Relaxed structures from a DFT study of the reaction N-HfCl2(NH2)* + NH3 → N-HfCl(NH2)2* + HCl (co-reactant's ligand exchange; following N-H* + HfCl4 → N-HfCl3* + HCl and then N-HfCl3* + NH3 → N-HfCl2(NH2)* + HCl; the grafted Hf is bonded to one N and three NH2 of the surface) on β-Si3N4(0001) with 6.0 NH2 and 6.0 NH per nm²

They can include metastable forms and reference structures, such as a clean host or a free molecule. Learned potentials proposed many of the starting structures, and made any amorphous part.

A slab (Cl2H49HfN71Si45), relaxed in r2SCAN+rVV10 with the first 60 atoms held:
168
Lattice="13.1581 0 0 -6.5791 11.3953 0 0 0 25" pbc="T T F"
H 10.907 0.976 6
H 6.859 1.361 6
H 1.971 1.461 6
H 4.328 4.775 6
H 0.28 5.159 6
H 8.55 5.26 6
H -2.251 8.573 6
H 6.859 8.958 6
H 1.971 9.058 6
H 4.546 1.866 6.36
H -0.657 2.727 6.36
H 9.268 3.005 6.359
H -2.033 5.664 6.36
H 5.922 6.525 6.36
H 2.69 6.803 6.359
H 4.546 9.463 6.36
H -0.657 10.323 6.36
H -3.89 10.602 6.359
N 8.772 0 7.197
Si 10.487 0.212 7.197
Si 7.731 1.378 7.197
Si 1.52 2.207 7.197
N -0.203 2.392 7.197
N 4.609 2.426 7.197
N 8.752 2.779 7.197
N 2.193 3.798 7.197
Si 3.908 4.011 7.197
Si 1.152 5.177 7.197
Si 8.099 6.006 7.197
N -1.97 6.225 7.197
N 6.376 6.19 7.197
N 2.173 6.577 7.197
N -4.386 7.597 7.197
Si -2.672 7.809 7.197
Si 7.731 8.975 7.197
Si 1.52 9.804 7.197
N -0.203 9.989 7.197
N 4.609 10.023 7.197
N -4.406 10.375 7.197
N 4.386 0 8.649
N 10.985 1.02 8.649
N 1.97 1.372 8.649
N 6.782 1.406 8.649
Si 5.059 1.591 8.649
Si -1.152 2.42 8.649
Si 9.251 3.586 8.649
N -2.193 3.798 8.649
N 4.406 4.818 8.649
N 0.203 5.205 8.649
N 8.549 5.171 8.649
Si -1.52 5.39 8.649
Si 5.427 6.218 8.649
Si 2.672 7.384 8.649
N 4.386 7.597 8.649
N -2.173 8.617 8.649
N 1.97 8.969 8.649
N 6.782 9.003 8.649
Si 5.059 9.188 8.649
Si -1.152 10.017 8.649
Si -3.908 11.183 8.649
N 8.777 0.005 10.114
Si 10.497 0.205 10.102
Si 7.739 1.389 10.096
Si 1.507 2.212 10.106
N -0.22 2.402 10.102
N 4.614 2.416 10.096
N 8.759 2.794 10.103
N 2.191 3.8 10.124
Si 3.91 4.002 10.103
Si 1.154 5.187 10.105
Si 8.085 6.003 10.101
N -1.959 6.217 10.104
N 6.36 6.178 10.096
N 2.183 6.583 10.094
N 8.774 7.591 10.11
Si -2.669 7.802 10.092
Si 7.734 8.974 10.095
Si 1.511 9.811 10.085
N -0.213 9.997 10.099
N 4.616 10.011 10.096
N -4.406 10.384 10.096
N 6.784 1.393 11.546
Si 5.064 1.58 11.55
N -2.198 8.64 11.53
N 6.779 8.948 11.53
N 2 8.976 11.518
Si 5.074 9.164 11.543
N 4.375 0.002 11.636
N 10.999 1.012 11.553
N 1.963 1.392 11.569
Si -1.164 2.426 11.569
Si 9.235 3.603 11.575
N 4.412 4.79 11.562
N 0.215 5.225 11.563
N 8.535 5.178 11.556
Si -1.503 5.411 11.582
Si 5.423 6.193 11.563
Si 2.673 7.39 11.552
Si -1.148 10.02 11.578
Si -3.924 11.197 11.554
N -2.201 3.818 11.684
N 4.387 7.579 11.656
N 4.572 2.445 12.95
N 6.424 6.187 12.95
Si 1.524 9.818 12.938
N 4.609 10.055 12.929
N -4.491 10.361 12.934
Si 10.497 0.222 13.011
Si 7.728 1.321 12.987
Si 1.523 2.233 13.022
N -0.171 2.436 12.965
N 8.703 2.728 12.958
Si 3.898 4.023 13.029
Si 1.142 5.181 13.032
Si 8.123 6.012 13.017
N -1.969 6.323 12.972
N 2.155 6.561 12.956
Si -2.697 7.862 12.975
Si 7.698 8.955 13
N -0.167 9.972 12.962
N 2.195 3.815 13.146
N -4.392 7.608 13.11
N 2.22 11.381 13.088
H 9.453 2.689 13.649
H -0.499 3.15 13.618
H 2.909 6.512 13.642
H 4.316 1.804 13.694
H -2.349 5.698 13.684
H 6.065 6.828 13.654
H 4.42 9.438 13.71
H -4.725 11.044 13.671
H -3 9.734 14.046
N -2.364 8.967 14.331
N 10.865 1.1 14.443
N 4.323 4.913 14.443
N 0.165 5.075 14.45
N 8.723 5.245 14.437
N 6.782 1.102 14.45
N 1.859 1.302 14.453
N 6.772 8.89 14.458
N 1.744 9.126 14.516
H 11.82 1.36 14.63
H 6.019 1.757 14.572
H 5.301 5.082 14.626
H 1.622 8.128 14.637
H 8.403 4.32 14.679
H -0.383 5.886 14.709
H 6.242 9.713 14.709
H 2.798 1.135 14.808
Hf -0.507 10.102 15.039
H 1.253 1.536 15.229
H 8.787 5.851 15.244
H -2.82 8.564 15.156
H 7.342 8.587 15.242
H 2.413 9.495 15.176
H 10.365 0.828 15.279
H 7.379 1.169 15.275
H 3.832 4.636 15.282
H 0.69 4.768 15.259
N -2.098 11.296 15.727
H -2.98 10.872 15.997
H 4.714 0.576 16.449
Cl -0.497 7.981 16.383
Cl 0.94 10.979 16.947
N -3.851 7.991 17.042
H -2.848 7.869 17.179
H 8.861 7.193 17.481
H -4.11 8.792 17.609

A slab (Cl2H46HfN70Si45), relaxed in r2SCAN+rVV10 with the first 60 atoms held:
164
Lattice="13.1581 0 0 -6.5791 11.3953 0 0 0 25" pbc="T T F"
H 10.907 0.976 6
H 6.859 1.361 6
H 1.971 1.461 6
H 4.328 4.775 6
H 0.28 5.159 6
H 8.55 5.26 6
H -2.251 8.573 6
H 6.859 8.958 6
H 1.971 9.058 6
H 4.546 1.866 6.36
H -0.657 2.727 6.36
H 9.268 3.005 6.359
H -2.033 5.664 6.36
H 5.922 6.525 6.36
H 2.69 6.803 6.359
H 4.546 9.463 6.36
H -0.657 10.323 6.36
H -3.89 10.602 6.359
N 8.772 0 7.197
Si 10.487 0.212 7.197
Si 7.731 1.378 7.197
Si 1.52 2.207 7.197
N -0.203 2.392 7.197
N 4.609 2.426 7.197
N 8.752 2.779 7.197
N 2.193 3.798 7.197
Si 3.908 4.011 7.197
Si 1.152 5.177 7.197
Si 8.099 6.006 7.197
N -1.97 6.225 7.197
N 6.376 6.19 7.197
N 2.173 6.577 7.197
N -4.386 7.597 7.197
Si -2.672 7.809 7.197
Si 7.731 8.975 7.197
Si 1.52 9.804 7.197
N -0.203 9.989 7.197
N 4.609 10.023 7.197
N -4.406 10.375 7.197
N 4.386 0 8.649
N 10.985 1.02 8.649
N 1.97 1.372 8.649
N 6.782 1.406 8.649
Si 5.059 1.591 8.649
Si -1.152 2.42 8.649
Si 9.251 3.586 8.649
N -2.193 3.798 8.649
N 4.406 4.818 8.649
N 0.203 5.205 8.649
N 8.549 5.171 8.649
Si -1.52 5.39 8.649
Si 5.427 6.218 8.649
Si 2.672 7.384 8.649
N 4.386 7.597 8.649
N -2.173 8.617 8.649
N 1.97 8.969 8.649
N 6.782 9.003 8.649
Si 5.059 9.188 8.649
Si -1.152 10.017 8.649
Si -3.908 11.183 8.649
N 8.774 0.003 10.111
Si 10.494 0.202 10.099
Si 7.738 1.388 10.095
Si 1.505 2.212 10.1
N -0.22 2.402 10.095
N 4.614 2.412 10.096
N 8.757 2.794 10.1
N 2.191 3.799 10.127
Si 3.911 3.998 10.102
Si 1.155 5.187 10.105
Si 8.086 6.004 10.103
N -1.957 6.217 10.101
N 6.36 6.185 10.096
N 2.185 6.583 10.093
N -4.383 7.593 10.121
Si -2.664 7.803 10.098
Si 7.739 8.979 10.097
Si 1.506 9.808 10.087
N -0.22 9.991 10.109
N 4.62 10.011 10.095
N -4.403 10.387 10.095
N 10.998 1.009 11.546
N 6.784 1.397 11.543
N -2.192 8.626 11.547
N 2.001 8.975 11.518
N 6.794 8.992 11.545
Si 5.079 9.173 11.547
Si -3.913 11.202 11.547
N 1.956 1.385 11.555
Si 5.066 1.581 11.556
Si -1.169 2.421 11.555
Si 9.234 3.6 11.57
N 4.411 4.791 11.56
N 0.216 5.216 11.563
N 8.53 5.176 11.559
Si -1.502 5.4 11.573
Si 5.419 6.194 11.56
Si 2.674 7.391 11.552
Si -1.143 10.008 11.605
N 4.381 -0.001 11.658
N 10.955 3.811 11.669
N 4.392 7.586 11.655
N -0.172 2.417 12.942
N 6.419 6.191 12.945
N 2.159 6.546 12.948
Si 1.534 9.817 12.942
N 4.606 10.059 12.933
N -4.45 10.332 12.92
Si 10.497 0.228 13.008
Si 7.73 1.32 12.983
Si 1.52 2.22 13.01
N 4.565 2.441 12.953
N 8.711 2.724 12.953
Si 3.899 4.022 13.029
Si 1.142 5.17 13.035
Si 8.114 5.998 13.026
N -1.99 6.298 12.956
Si -2.712 7.843 12.983
Si 7.703 8.955 13.016
N -0.159 9.96 12.991
N 8.752 7.596 13.148
N 2.223 11.384 13.081
N 2.195 3.798 13.173
H 4.137 1.804 13.624
H 9.466 2.677 13.637
H -0.51 3.092 13.628
H 2.904 6.513 13.643
H -2.361 5.667 13.665
H 6.05 6.824 13.651
H 4.344 9.431 13.683
H -3.938 10.615 13.743
N 6.763 1.112 14.425
N 10.862 1.106 14.442
N 4.328 4.925 14.435
N 0.16 5.072 14.449
N 8.697 5.2 14.434
N 2.013 1.373 14.452
H 5.949 1.715 14.477
N -2.24 8.707 14.455
N 6.753 8.905 14.456
N 1.827 9.134 14.504
H 8.391 4.259 14.626
H 5.308 5.076 14.618
H 1.429 0.583 14.699
H 11.812 1.361 14.656
H -0.382 5.887 14.702
H 1.682 8.149 14.681
H 6.164 9.691 14.686
H -3.044 9.119 14.92
H -1.912 8.004 15.127
Hf -0.441 10.14 15.092
H 2.475 9.538 15.163
H 10.333 0.857 15.267
H 7.314 1.255 15.272
H 2.076 1.992 15.252
H 3.837 4.663 15.279
H 0.676 4.77 15.265
H 8.744 5.756 15.276
H 7.216 8.538 15.275
H 3.675 0.073 15.438
N -2.042 11.149 15.865
Cl -0.258 8.033 16.508
H 4.699 0.325 16.688
Cl 1.045 11.066 16.91

A slab (ClH48HfN71Si45), relaxed in r2SCAN+rVV10 with the first 60 atoms held:
166
Lattice="13.1581 0 0 -6.5791 11.3953 0 0 0 25" pbc="T T F"
H 10.907 0.976 6
H 6.859 1.361 6
H 1.971 1.461 6
H 4.328 4.775 6
H 0.28 5.159 6
H 8.55 5.26 6
H -2.251 8.573 6
H 6.859 8.958 6
H 1.971 9.058 6
H 4.546 1.866 6.36
H -0.657 2.727 6.36
H 9.268 3.005 6.359
H -2.033 5.664 6.36
H 5.922 6.525 6.36
H 2.69 6.803 6.359
H 4.546 9.463 6.36
H -0.657 10.323 6.36
H -3.89 10.602 6.359
N 8.772 0 7.197
Si 10.487 0.212 7.197
Si 7.731 1.378 7.197
Si 1.52 2.207 7.197
N -0.203 2.392 7.197
N 4.609 2.426 7.197
N 8.752 2.779 7.197
N 2.193 3.798 7.197
Si 3.908 4.011 7.197
Si 1.152 5.177 7.197
Si 8.099 6.006 7.197
N -1.97 6.225 7.197
N 6.376 6.19 7.197
N 2.173 6.577 7.197
N -4.386 7.597 7.197
Si -2.672 7.809 7.197
Si 7.731 8.975 7.197
Si 1.52 9.804 7.197
N -0.203 9.989 7.197
N 4.609 10.023 7.197
N -4.406 10.375 7.197
N 4.386 0 8.649
N 10.985 1.02 8.649
N 1.97 1.372 8.649
N 6.782 1.406 8.649
Si 5.059 1.591 8.649
Si -1.152 2.42 8.649
Si 9.251 3.586 8.649
N -2.193 3.798 8.649
N 4.406 4.818 8.649
N 0.203 5.205 8.649
N 8.549 5.171 8.649
Si -1.52 5.39 8.649
Si 5.427 6.218 8.649
Si 2.672 7.384 8.649
N 4.386 7.597 8.649
N -2.173 8.617 8.649
N 1.97 8.969 8.649
N 6.782 9.003 8.649
Si 5.059 9.188 8.649
Si -1.152 10.017 8.649
Si -3.908 11.183 8.649
N 8.773 0.002 10.117
Si 10.494 0.199 10.098
Si 7.738 1.387 10.092
Si 1.504 2.209 10.1
N -0.22 2.402 10.094
N 4.611 2.41 10.095
N 8.755 2.793 10.099
N 2.191 3.797 10.13
Si 3.911 3.999 10.102
Si 1.155 5.186 10.104
Si 8.087 6.005 10.103
N -1.959 6.217 10.1
N 6.361 6.186 10.096
N 2.186 6.579 10.089
N -4.38 7.595 10.128
Si -2.659 7.807 10.104
Si 7.739 8.98 10.099
Si 1.504 9.806 10.092
N -0.221 9.995 10.111
N 4.62 10.011 10.094
N -4.399 10.386 10.095
N 10.995 1.01 11.545
N 6.782 1.401 11.541
Si -1.176 2.424 11.548
Si 2.675 7.39 11.546
N 1.988 8.968 11.518
N 6.794 9.002 11.547
N 1.95 1.376 11.555
Si 5.062 1.578 11.551
Si 9.23 3.599 11.569
N 4.416 4.788 11.561
N 0.212 5.211 11.559
N 8.524 5.172 11.56
Si -1.506 5.399 11.57
Si 5.418 6.197 11.56
N 4.392 7.588 11.647
N -2.173 8.622 11.557
Si 5.077 9.176 11.551
Si -1.123 10.009 11.621
Si -3.91 11.195 11.551
N 10.949 3.812 11.664
N -2.194 11.389 11.67
N -0.181 2.432 12.932
N 4.544 2.433 12.949
N 6.416 6.197 12.947
N 2.168 6.521 12.924
N 4.602 10.049 12.94
N -4.438 10.324 12.925
Si 10.503 0.22 13.004
Si 7.74 1.304 12.97
Si 1.507 2.216 13.004
N 8.718 2.711 12.954
Si 3.891 4.023 13.027
Si 1.141 5.163 13.026
Si 8.111 6.002 13.023
N -1.994 6.29 12.956
Si -2.708 7.84 12.991
Si 7.701 8.953 13.018
Si 1.556 9.783 12.975
N -0.137 10.003 13.015
N 2.226 11.373 13.11
N 2.189 3.788 13.177
N 8.754 7.597 13.151
H 4.074 1.799 13.595
H 9.489 2.645 13.621
H -0.513 3.113 13.615
H 2.891 6.53 13.641
H 6.062 6.858 13.637
H 4.151 9.425 13.611
H -2.385 5.657 13.654
H -3.854 10.522 13.725
H 5.892 1.792 14.281
N 10.884 1.123 14.428
N 6.705 1.185 14.399
N 1.967 1.361 14.448
N 4.329 4.913 14.434
N 0.162 5.081 14.445
N 8.7 5.193 14.426
N 6.741 8.885 14.443
N 2.159 9 14.387
N -2.239 8.703 14.462
H 1.418 0.529 14.63
H 11.85 1.364 14.593
H 8.407 4.243 14.594
H 5.307 5.105 14.595
H 1.801 8.088 14.63
H 6.044 9.594 14.615
H -0.409 5.888 14.66
H -3.054 8.978 15.004
H -1.758 8.035 15.074
Hf -0.554 10.351 15.09
H 7.19 1.522 15.224
H 2.169 9.593 15.214
H 3.529 0.216 15.331
H 10.449 0.757 15.266
H 1.938 1.963 15.262
H 3.859 4.636 15.285
H 0.688 4.827 15.272
H 8.722 5.738 15.276
H 7.192 8.569 15.288
N -2.21 11.289 15.8
Cl -0.208 8.245 16.539
N 0.877 10.957 16.493
H 7.994 0.414 16.576
H 4.503 0.482 16.615
H 1.076 10.384 17.302

A slab (ClH48HfN71Si45), relaxed in r2SCAN+rVV10 with the first 60 atoms held:
166
Lattice="13.1581 0 0 -6.5791 11.3953 0 0 0 25" pbc="T T F"
H 10.907 0.976 6
H 6.859 1.361 6
H 1.971 1.461 6
H 4.328 4.775 6
H 0.28 5.159 6
H 8.55 5.26 6
H -2.251 8.573 6
H 6.859 8.958 6
H 1.971 9.058 6
H 4.546 1.866 6.36
H -0.657 2.727 6.36
H 9.268 3.005 6.359
H -2.033 5.664 6.36
H 5.922 6.525 6.36
H 2.69 6.803 6.359
H 4.546 9.463 6.36
H -0.657 10.323 6.36
H -3.89 10.602 6.359
N 8.772 0 7.197
Si 10.487 0.212 7.197
Si 7.731 1.378 7.197
Si 1.52 2.207 7.197
N -0.203 2.392 7.197
N 4.609 2.426 7.197
N 8.752 2.779 7.197
N 2.193 3.798 7.197
Si 3.908 4.011 7.197
Si 1.152 5.177 7.197
Si 8.099 6.006 7.197
N -1.97 6.225 7.197
N 6.376 6.19 7.197
N 2.173 6.577 7.197
N -4.386 7.597 7.197
Si -2.672 7.809 7.197
Si 7.731 8.975 7.197
Si 1.52 9.804 7.197
N -0.203 9.989 7.197
N 4.609 10.023 7.197
N -4.406 10.375 7.197
N 4.386 0 8.649
N 10.985 1.02 8.649
N 1.97 1.372 8.649
N 6.782 1.406 8.649
Si 5.059 1.591 8.649
Si -1.152 2.42 8.649
Si 9.251 3.586 8.649
N -2.193 3.798 8.649
N 4.406 4.818 8.649
N 0.203 5.205 8.649
N 8.549 5.171 8.649
Si -1.52 5.39 8.649
Si 5.427 6.218 8.649
Si 2.672 7.384 8.649
N 4.386 7.597 8.649
N -2.173 8.617 8.649
N 1.97 8.969 8.649
N 6.782 9.003 8.649
Si 5.059 9.188 8.649
Si -1.152 10.017 8.649
Si -3.908 11.183 8.649
N 8.776 0.005 10.118
Si 10.497 0.203 10.101
Si 7.74 1.388 10.092
Si 1.508 2.207 10.108
N -0.219 2.402 10.1
N 4.611 2.413 10.094
N 8.758 2.794 10.102
N 2.191 3.797 10.128
Si 3.91 4.001 10.102
Si 1.153 5.184 10.104
Si 8.086 6.004 10.101
N -1.959 6.22 10.105
N 6.361 6.179 10.095
N 2.183 6.578 10.087
N -4.381 7.593 10.12
Si -2.664 7.808 10.099
Si 7.735 8.975 10.095
Si 1.509 9.809 10.089
N -0.216 9.998 10.104
N 4.617 10.012 10.092
N -4.4 10.382 10.099
N 11.001 1.015 11.549
N 6.781 1.398 11.541
Si 5.06 1.578 11.547
Si 2.671 7.388 11.543
N -2.187 8.642 11.546
N 1.991 8.969 11.512
N 6.776 8.953 11.527
Si 5.069 9.165 11.543
N 1.958 1.381 11.572
Si -1.169 2.431 11.562
Si 9.234 3.6 11.572
N 4.417 4.786 11.561
N 0.21 5.22 11.56
N 8.529 5.173 11.558
Si -1.505 5.413 11.581
Si 5.42 6.195 11.56
N 4.385 7.58 11.645
Si -1.125 10.022 11.602
Si -3.918 11.187 11.563
N -2.206 3.821 11.679
N -2.197 11.393 11.652
N 4.556 2.44 12.948
N 6.418 6.192 12.949
N 2.162 6.535 12.928
N 4.599 10.045 12.93
N -4.488 10.35 12.945
Si 10.503 0.217 13.003
Si 7.739 1.302 12.968
Si 1.509 2.228 13.02
N -0.18 2.449 12.957
N 8.716 2.711 12.955
Si 3.889 4.025 13.026
Si 1.141 5.174 13.025
Si 8.115 6.01 13.014
N -1.977 6.32 12.976
Si -2.701 7.863 12.985
Si 7.687 8.952 12.998
Si 1.558 9.782 12.967
N -0.134 10.01 12.99
N 2.188 3.805 13.15
N 8.759 7.605 13.127
N 2.225 11.372 13.108
H 9.486 2.641 13.623
H -0.506 3.165 13.608
H 2.89 6.539 13.64
H 6.067 6.857 13.637
H 4.166 9.42 13.612
H 4.227 1.792 13.659
H -2.365 5.69 13.678
H -4.753 11.04 13.666
H -3.116 9.627 14.216
N 10.883 1.114 14.43
N 6.732 1.178 14.427
H 5.967 1.848 14.38
N 4.322 4.908 14.439
N 0.168 5.089 14.449
N 8.712 5.208 14.42
N -2.367 8.935 14.372
N 6.726 8.878 14.426
N 2.13 8.999 14.39
N 1.817 1.295 14.451
H 11.851 1.359 14.575
H 8.421 4.256 14.58
H 5.296 5.108 14.608
H 1.781 8.081 14.619
H 6.058 9.615 14.594
H -0.375 5.908 14.691
H 2.756 1.108 14.805
Hf -0.577 10.305 15.043
H 7.3 1.44 15.226
H 1.22 1.556 15.224
H -2.591 8.43 15.227
H 2.141 9.59 15.219
H 10.467 0.732 15.27
H 3.836 4.644 15.284
H 0.696 4.796 15.261
H 8.706 5.75 15.272
H 7.227 8.629 15.267
N 4.347 0.034 15.657
H -3.067 10.95 15.976
H 4.565 0.726 16.369
Cl -0.4 8.185 16.404
N 0.844 10.856 16.496
H 7.867 0.346 16.701
H 1 10.249 17.291

A slab (ClH48HfN71Si45), relaxed in r2SCAN+rVV10 with the first 60 atoms held:
166
Lattice="13.1581 0 0 -6.5791 11.3953 0 0 0 25" pbc="T T F"
H 10.907 0.976 6
H 6.859 1.361 6
H 1.971 1.461 6
H 4.328 4.775 6
H 0.28 5.159 6
H 8.55 5.26 6
H -2.251 8.573 6
H 6.859 8.958 6
H 1.971 9.058 6
H 4.546 1.866 6.36
H -0.657 2.727 6.36
H 9.268 3.005 6.359
H -2.033 5.664 6.36
H 5.922 6.525 6.36
H 2.69 6.803 6.359
H 4.546 9.463 6.36
H -0.657 10.323 6.36
H -3.89 10.602 6.359
N 8.772 0 7.197
Si 10.487 0.212 7.197
Si 7.731 1.378 7.197
Si 1.52 2.207 7.197
N -0.203 2.392 7.197
N 4.609 2.426 7.197
N 8.752 2.779 7.197
N 2.193 3.798 7.197
Si 3.908 4.011 7.197
Si 1.152 5.177 7.197
Si 8.099 6.006 7.197
N -1.97 6.225 7.197
N 6.376 6.19 7.197
N 2.173 6.577 7.197
N -4.386 7.597 7.197
Si -2.672 7.809 7.197
Si 7.731 8.975 7.197
Si 1.52 9.804 7.197
N -0.203 9.989 7.197
N 4.609 10.023 7.197
N -4.406 10.375 7.197
N 4.386 0 8.649
N 10.985 1.02 8.649
N 1.97 1.372 8.649
N 6.782 1.406 8.649
Si 5.059 1.591 8.649
Si -1.152 2.42 8.649
Si 9.251 3.586 8.649
N -2.193 3.798 8.649
N 4.406 4.818 8.649
N 0.203 5.205 8.649
N 8.549 5.171 8.649
Si -1.52 5.39 8.649
Si 5.427 6.218 8.649
Si 2.672 7.384 8.649
N 4.386 7.597 8.649
N -2.173 8.617 8.649
N 1.97 8.969 8.649
N 6.782 9.003 8.649
Si 5.059 9.188 8.649
Si -1.152 10.017 8.649
Si -3.908 11.183 8.649
N 8.776 0.005 10.114
Si 10.496 0.205 10.101
Si 7.739 1.389 10.097
Si 1.509 2.209 10.107
N -0.218 2.402 10.101
N 4.614 2.414 10.097
N 8.761 2.794 10.101
N 2.191 3.8 10.127
Si 3.911 3.999 10.103
Si 1.155 5.188 10.104
Si 8.084 6.003 10.1
N -1.958 6.219 10.104
N 6.359 6.177 10.096
N 2.183 6.584 10.094
N 8.772 7.59 10.116
Si -2.67 7.804 10.093
Si 7.734 8.975 10.093
Si 1.509 9.81 10.088
N -0.216 9.991 10.1
N 4.617 10.011 10.093
N -4.405 10.382 10.096
N 6.787 1.4 11.548
N -2.205 8.638 11.537
N 6.777 8.949 11.528
N 2 8.979 11.52
Si 5.071 9.163 11.539
N 4.378 -0.001 11.632
N 11.003 1.012 11.551
N 1.963 1.387 11.57
Si 5.066 1.577 11.552
Si -1.16 2.425 11.568
Si 9.242 3.602 11.568
N 4.412 4.787 11.563
N 0.216 5.23 11.565
N 8.534 5.176 11.556
Si -1.502 5.412 11.58
Si 5.417 6.192 11.56
Si 2.669 7.395 11.552
Si -1.143 10.017 11.588
Si -3.918 11.193 11.556
N -2.196 3.819 11.678
N 4.385 7.579 11.652
N 8.726 2.724 12.949
N 6.416 6.19 12.949
Si 1.514 9.82 12.944
N 4.602 10.053 12.924
N -4.484 10.352 12.937
Si 10.495 0.222 13.006
Si 7.735 1.326 12.989
Si 1.527 2.224 13.027
N -0.167 2.439 12.962
N 4.573 2.439 12.952
Si 3.901 4.016 13.031
Si 1.151 5.178 13.026
Si 8.112 6.006 13.014
N -1.986 6.314 12.977
N 2.16 6.558 12.954
Si -2.708 7.86 12.977
Si 7.692 8.957 12.997
N -0.169 9.97 12.968
N 8.754 7.603 13.136
N 2.22 11.382 13.086
N 2.196 3.811 13.152
H 9.486 2.665 13.628
H -0.499 3.145 13.62
H 2.909 6.52 13.643
H 6.056 6.84 13.645
H 4.328 1.797 13.701
H -2.413 5.68 13.655
H 4.355 9.426 13.681
H -4.724 11.035 13.672
H -2.998 9.709 14.124
N -2.348 8.937 14.349
N 10.872 1.099 14.438
N 1.866 1.29 14.449
N 4.328 4.906 14.447
N 0.164 5.088 14.443
N 8.707 5.206 14.424
N 6.732 8.907 14.435
N 6.808 1.155 14.462
N 1.776 9.143 14.517
H 11.832 1.34 14.625
H 6.058 1.827 14.572
H 8.415 4.251 14.577
H 5.309 5.074 14.619
H -0.428 5.886 14.625
H 1.611 8.16 14.686
H 6.179 9.725 14.65
H 2.809 1.059 14.773
Hf -0.503 10.129 15.084
H 1.305 1.56 15.246
H -2.719 8.53 15.204
H 2.446 9.528 15.167
H 10.371 0.824 15.273
H 7.414 1.22 15.279
H 3.856 4.601 15.287
H 0.684 4.844 15.275
H 8.654 5.744 15.278
H 7.25 8.612 15.252
N 4.469 0.025 15.636
H -2.868 10.975 16.149
H 4.775 0.784 16.241
H -1.101 7.587 16.207
N -0.598 8.457 16.311
Cl 1.005 10.983 16.967
H -0.019 8.393 17.139
